Relaxed structures: Pnma TiSi(110) on P21/m HfSe3(10-1)

2 cells of TiSi(110) on 2 of HfSe3(10-1), with [1-10] along [010]; the film is strained by +3.1% and +0.0% in the plane and −0.6% along its normal. The learned potential PET-MAD placed the film on the substrate, for up to three pairs of terminations. DFT then relaxed up to 6 Å on each side of the interface, with the rest of the substrate held and the rest of the film rigid, and the same atoms of each slab alone.

The interface (20 Hf, 60 Se, 32 Si and 32 Ti atoms), relaxed in r2SCAN+rVV10:
144
Lattice="7.4461 0 0 0 10.2875 0 0 0 50.4" pbc="T T F"
Se 0.931 6.624 6.964
Se 4.654 6.624 6.964
Se 0.925 3.109 7.169
Se 4.648 3.109 7.169
Se 2.794 9.56 7.285
Se 6.517 9.56 7.285
Hf 2.789 5.003 7.937
Hf 6.512 5.003 7.937
Hf 0.928 8.6 9.024
Hf 4.651 8.6 9.024
Se 2.791 0.262 9.421
Se 6.514 0.262 9.421
Se 0.931 3.699 9.461
Se 4.654 3.699 9.461
Se 2.793 6.836 9.927
Se 6.516 6.836 9.927
Se 0.931 8.842 11.941
Se 4.654 8.842 11.941
Se 2.792 1.552 12.275
Se 6.515 1.552 12.275
Se 0.931 5.1 12.285
Se 4.654 5.1 12.285
Hf 2.792 7.043 12.733
Hf 6.515 7.043 12.733
Hf 0.931 0.533 14.004
Hf 4.654 0.533 14.004
Se 2.792 2.476 14.452
Se 6.515 2.476 14.452
Se 0.931 6.023 14.462
Se 4.654 6.023 14.462
Se 2.792 9.021 14.797
Se 6.515 9.021 14.797
Se 0.931 0.721 16.861
Se 4.654 0.721 16.861
Se 2.792 3.719 17.196
Se 6.515 3.719 17.196
Se 0.931 7.266 17.205
Se 4.654 7.266 17.205
Hf 2.792 9.209 17.654
Hf 6.515 9.209 17.654
Hf 0.931 2.699 18.924
Hf 4.654 2.699 18.924
Se 2.792 4.642 19.373
Se 6.515 4.642 19.373
Se 0.931 8.19 19.382
Se 4.654 8.19 19.382
Se 2.792 0.9 19.717
Se 6.515 0.9 19.717
Se 0.931 2.888 21.782
Se 4.654 2.888 21.782
Se 2.792 5.886 22.117
Se 6.515 5.886 22.117
Se 0.931 9.433 22.126
Se 4.654 9.433 22.126
Hf 2.792 1.089 22.575
Hf 6.515 1.089 22.575
Hf 0.931 4.866 23.845
Hf 4.654 4.866 23.845
Se 0.931 0.069 24.303
Se 4.654 0.069 24.303
Se 2.792 6.809 24.294
Se 6.515 6.809 24.294
Se 2.792 3.066 24.638
Se 6.515 3.066 24.638
Se 0.952 5.042 26.711
Se 4.661 4.982 26.657
Se 0.934 1.312 26.938
Se 4.684 1.237 27.127
Se 6.514 8.225 27.151
Se 2.75 8.35 27.314
Hf 2.811 3.144 27.443
Hf 6.585 3.172 27.441
Hf 4.662 7.054 28.354
Hf 0.944 7.067 28.556
Se 4.77 2.271 29.27
Se 1.057 2.829 29.533
Se 2.916 5.284 29.505
Se 6.404 5.432 29.6
Se 0.315 9.706 29.818
Se 4.38 8.706 30.749
Si 1.187 1.195 31.156
Si 1.407 6.501 31.247
Ti 1.922 3.969 31.67
Ti 1.923 8.94 31.666
Ti 6.45 10.236 32.049
Ti 6.597 5.198 32.125
Si 7.165 2.686 32.368
Si 7.233 7.74 32.481
Si 4.035 0.219 32.694
Si 4.083 5.214 32.653
Ti 4.78 2.643 33.212
Ti 4.783 7.733 33.184
Ti 1.926 1.333 33.554
Ti 1.978 6.473 33.688
Si 2.704 3.828 34.05
Si 2.704 8.971 34.043
Si 6.886 1.236 34.293
Si 6.923 6.38 34.374
Ti 0.218 3.879 34.719
Ti 0.2 9.042 34.723
Ti 4.783 0.036 35.211
Ti 4.79 5.174 35.213
Si 5.537 2.692 35.632
Si 5.527 7.841 35.632
Si 2.304 0.147 35.88
Si 2.319 5.271 35.912
Ti 3.043 2.612 36.305
Ti 3.046 7.77 36.31
Ti 0.199 1.323 36.794
Ti 0.199 6.466 36.794
Si 0.922 3.807 37.192
Si 0.922 8.951 37.192
Si 5.163 1.228 37.481
Si 5.163 6.372 37.481
Ti 5.895 3.885 37.88
Ti 5.895 9.029 37.88
Ti 3.056 0.036 38.348
Ti 3.056 5.18 38.348
Si 3.791 2.71 38.751
Si 3.791 7.854 38.751
Si 0.595 0.152 39.026
Si 0.595 5.296 39.026
Ti 1.337 2.62 39.47
Ti 1.337 7.764 39.47
Ti 5.926 1.329 39.932
Ti 5.926 6.473 39.932
Si 6.657 3.847 40.29
Si 6.657 8.991 40.29
Si 3.444 1.232 40.597
Si 3.444 6.376 40.597
Ti 4.192 3.893 40.996
Ti 4.192 9.037 40.996
Ti 1.377 5.143 41.418
Ti 1.377 10.286 41.418
Si 2.104 2.604 42.059
Si 2.104 7.748 42.059
Si 6.447 0.049 42.348
Si 6.447 5.193 42.348
Ti 7.008 2.582 42.398
Ti 7.008 7.726 42.398
Ti 4.335 1.33 42.912
Ti 4.335 6.473 42.912
Si 4.88 3.878 43.504
Si 4.88 9.021 43.504

The strained slab of Pnma TiSi(110) alone (32 Si and 32 Ti atoms), relaxed in r2SCAN+rVV10:
64
Lattice="7.4461 0 0 0 10.2875 0 0 0 25.6" pbc="T T F"
Si 1.307 1.369 6.61
Si 1.307 6.513 6.61
Ti 1.883 3.98 7.194
Ti 1.883 9.123 7.194
Ti 6.648 0.082 7.708
Si 7.194 2.708 7.746
Ti 6.648 5.226 7.708
Si 7.194 7.852 7.746
Si 4.109 0.128 8.061
Si 4.109 5.272 8.061
Ti 4.833 2.667 8.685
Ti 4.833 7.811 8.686
Ti 2.013 1.415 9.104
Ti 2.013 6.558 9.104
Si 2.761 3.892 9.516
Si 2.761 9.036 9.516
Si 6.983 1.364 9.817
Si 6.983 6.508 9.817
Ti 0.262 3.99 10.171
Ti 0.262 9.134 10.171
Ti 4.855 0.126 10.652
Ti 4.855 5.27 10.652
Si 5.591 2.788 11.102
Si 5.591 7.932 11.102
Si 2.374 0.208 11.359
Si 2.374 5.352 11.359
Ti 3.105 2.686 11.764
Ti 3.105 7.83 11.764
Ti 0.26 1.399 12.259
Ti 0.26 6.542 12.259
Si 0.983 3.883 12.657
Si 0.983 9.027 12.657
Si 5.223 1.304 12.945
Si 5.223 6.448 12.945
Ti 5.955 3.961 13.344
Ti 5.955 9.105 13.344
Ti 3.116 0.112 13.812
Ti 3.116 5.256 13.812
Si 3.851 2.786 14.216
Si 3.851 7.93 14.216
Si 0.655 0.228 14.49
Si 0.655 5.372 14.49
Ti 1.397 2.696 14.934
Ti 1.397 7.839 14.934
Ti 5.986 1.405 15.396
Ti 5.986 6.548 15.396
Si 6.717 3.923 15.754
Si 6.717 9.067 15.754
Si 3.504 1.308 16.062
Si 3.504 6.452 16.062
Ti 4.252 3.969 16.46
Ti 4.252 9.113 16.46
Ti 1.438 0.075 16.882
Ti 1.438 5.218 16.882
Si 2.164 2.68 17.523
Si 2.164 7.824 17.523
Si 6.508 0.125 17.812
Si 6.508 5.268 17.812
Ti 7.068 2.658 17.863
Ti 7.068 7.801 17.863
Ti 4.395 1.406 18.376
Ti 4.395 6.549 18.376
Si 4.94 3.954 18.968
Si 4.94 9.097 18.968

The interface (20 Hf, 60 Se, 32 Si and 32 Ti atoms), relaxed in r2SCAN+rVV10:
144
Lattice="7.4461 0 0 0 10.2875 0 0 0 50.4" pbc="T T F"
Se 0.931 6.624 7.41
Se 4.654 6.624 7.41
Se 0.925 3.109 7.615
Se 4.648 3.109 7.615
Se 2.794 9.56 7.73
Se 6.517 9.56 7.73
Hf 2.789 5.003 8.383
Hf 6.512 5.003 8.383
Hf 0.928 8.6 9.47
Hf 4.651 8.6 9.47
Se 2.791 0.262 9.866
Se 6.514 0.262 9.866
Se 0.931 3.699 9.907
Se 4.654 3.699 9.907
Se 2.793 6.836 10.373
Se 6.516 6.836 10.373
Se 0.931 8.842 12.386
Se 4.654 8.842 12.386
Se 2.792 1.552 12.721
Se 6.515 1.552 12.721
Se 0.931 5.1 12.73
Se 4.654 5.1 12.73
Hf 2.792 7.043 13.179
Hf 6.515 7.043 13.179
Hf 0.931 0.533 14.449
Hf 4.654 0.533 14.449
Se 2.792 2.476 14.898
Se 6.515 2.476 14.898
Se 0.931 6.023 14.907
Se 4.654 6.023 14.907
Se 2.792 9.021 15.242
Se 6.515 9.021 15.242
Se 0.931 0.721 17.307
Se 4.654 0.721 17.307
Se 2.792 3.719 17.642
Se 6.515 3.719 17.642
Se 0.931 7.266 17.651
Se 4.654 7.266 17.651
Hf 2.792 9.209 18.1
Hf 6.515 9.209 18.1
Hf 0.931 2.699 19.37
Hf 4.654 2.699 19.37
Se 2.792 4.642 19.819
Se 6.515 4.642 19.819
Se 0.931 8.19 19.828
Se 4.654 8.19 19.828
Se 2.792 0.9 20.163
Se 6.515 0.9 20.163
Se 0.931 2.888 22.227
Se 4.654 2.888 22.227
Se 2.792 5.886 22.562
Se 6.515 5.886 22.562
Se 0.931 9.433 22.572
Se 4.654 9.433 22.572
Hf 2.792 1.089 23.02
Hf 6.515 1.089 23.02
Hf 0.931 4.866 24.291
Hf 4.654 4.866 24.291
Se 0.931 0.069 24.749
Se 4.654 0.069 24.749
Se 2.792 6.809 24.739
Se 6.515 6.809 24.739
Se 2.792 3.066 25.083
Se 6.515 3.066 25.083
Se 0.822 1.319 27.329
Se 0.857 5.032 27.271
Se 4.608 5.041 27.252
Se 2.765 8.09 27.275
Se 4.553 1.303 27.644
Se 6.479 8.303 27.567
Hf 2.725 3.087 27.749
Hf 6.426 3.089 27.804
Hf 0.805 7.208 28.973
Hf 4.571 7.297 28.954
Se 2.151 9.383 29.466
Se 2.694 5.454 30.008
Se 1.185 2.251 30.147
Se 6.511 5.78 30.286
Se 5.245 3.002 30.388
Se 5.387 9.718 30.525
Ti 3.144 3.439 31.497
Ti 3.219 8.598 31.545
Si 4.228 6.308 31.727
Si 4.091 0.954 31.755
Si 0.705 8.602 31.969
Si 0.687 3.522 32.085
Ti 1.562 0.832 32.418
Ti 1.456 6.025 32.376
Ti 5.965 4.616 32.722
Ti 6.072 9.792 32.963
Si 6.737 1.979 33.215
Si 6.725 7.185 33.249
Si 3.583 4.677 33.59
Si 3.61 9.799 33.669
Ti 4.293 2.14 34.052
Ti 4.285 7.313 34.063
Ti 1.503 3.392 34.52
Ti 1.477 8.557 34.491
Si 2.186 0.929 34.903
Si 2.158 6.077 34.875
Si 6.429 3.479 35.106
Si 6.454 8.605 35.185
Ti 7.165 0.843 35.569
Ti 7.149 5.964 35.564
Ti 4.323 4.698 36.032
Ti 4.337 9.843 36.085
Si 5.055 2.046 36.457
Si 5.045 7.17 36.467
Si 1.846 4.612 36.756
Si 1.841 9.748 36.76
Ti 2.568 2.111 37.149
Ti 2.568 7.255 37.149
Ti 7.155 3.422 37.637
Ti 7.155 8.566 37.637
Si 0.441 0.935 38.038
Si 0.441 6.079 38.038
Si 4.693 3.504 38.313
Si 4.693 8.648 38.313
Ti 5.413 0.836 38.685
Ti 5.413 5.979 38.685
Ti 2.593 4.693 39.22
Ti 2.593 9.837 39.22
Si 3.315 2.063 39.608
Si 3.315 7.207 39.608
Si 0.131 4.579 39.842
Si 0.131 9.723 39.842
Ti 0.867 2.12 40.286
Ti 0.867 7.264 40.286
Ti 5.467 3.408 40.751
Ti 5.467 8.552 40.751
Si 6.18 0.898 41.1
Si 6.18 6.042 41.1
Si 3.053 3.469 41.645
Si 3.053 8.613 41.645
Ti 3.728 0.842 41.786
Ti 3.728 5.986 41.786
Ti 0.852 4.715 42.222
Ti 0.852 9.858 42.222
Si 1.606 2.035 42.851
Si 1.606 7.179 42.851
Ti 6.574 2.233 43.122
Si 5.819 4.814 43.096
Ti 6.574 7.377 43.122
Si 5.819 9.957 43.096

The strained slab of Pnma TiSi(110) alone (32 Si and 32 Ti atoms), relaxed in r2SCAN+rVV10:
64
Lattice="7.4461 0 0 0 10.2875 0 0 0 25.6" pbc="T T F"
Ti 3.028 3.38 7.042
Ti 3.028 8.523 7.042
Si 3.802 0.791 7.072
Si 3.802 5.934 7.072
Si 0.566 3.589 7.328
Si 0.566 8.732 7.328
Ti 1.326 0.892 7.934
Ti 1.326 6.036 7.934
Ti 5.879 4.782 8.375
Ti 5.879 9.925 8.375
Si 6.567 2.146 8.525
Si 6.567 7.29 8.525
Si 3.427 4.718 9.072
Si 3.427 9.862 9.072
Ti 4.132 2.211 9.388
Ti 4.132 7.355 9.388
Ti 1.307 3.484 9.9
Ti 1.307 8.628 9.9
Si 2.026 1.007 10.339
Si 2.026 6.15 10.339
Si 6.285 3.532 10.562
Si 6.285 8.676 10.562
Ti 6.994 0.897 10.958
Ti 6.994 6.041 10.958
Ti 4.172 4.766 11.48
Ti 4.172 9.909 11.48
Si 4.886 2.105 11.849
Si 4.886 7.249 11.849
Si 1.681 4.673 12.17
Si 1.681 9.817 12.17
Ti 2.413 2.184 12.557
Ti 2.413 7.328 12.557
Ti 7.001 3.495 13.045
Ti 7.001 8.639 13.045
Si 0.287 1.008 13.446
Si 0.287 6.152 13.446
Si 4.539 3.577 13.721
Si 4.539 8.72 13.721
Ti 5.258 0.909 14.093
Ti 5.258 6.052 14.093
Ti 2.439 4.766 14.628
Ti 2.439 9.91 14.628
Si 3.161 2.136 15.016
Si 3.161 7.28 15.016
Si 7.423 4.652 15.25
Si 7.423 9.796 15.25
Ti 0.712 2.193 15.694
Ti 0.712 7.337 15.694
Ti 5.313 3.481 16.158
Ti 5.313 8.625 16.158
Si 6.025 0.971 16.508
Si 6.025 6.115 16.508
Si 2.898 3.542 17.053
Si 2.898 8.686 17.053
Ti 3.574 0.915 17.194
Ti 3.574 6.059 17.194
Ti 0.697 4.787 17.63
Ti 0.697 9.931 17.63
Si 1.452 2.108 18.259
Si 1.452 7.252 18.259
Ti 6.419 2.306 18.53
Si 5.665 4.887 18.504
Ti 6.419 7.45 18.53
Si 5.665 10.03 18.504
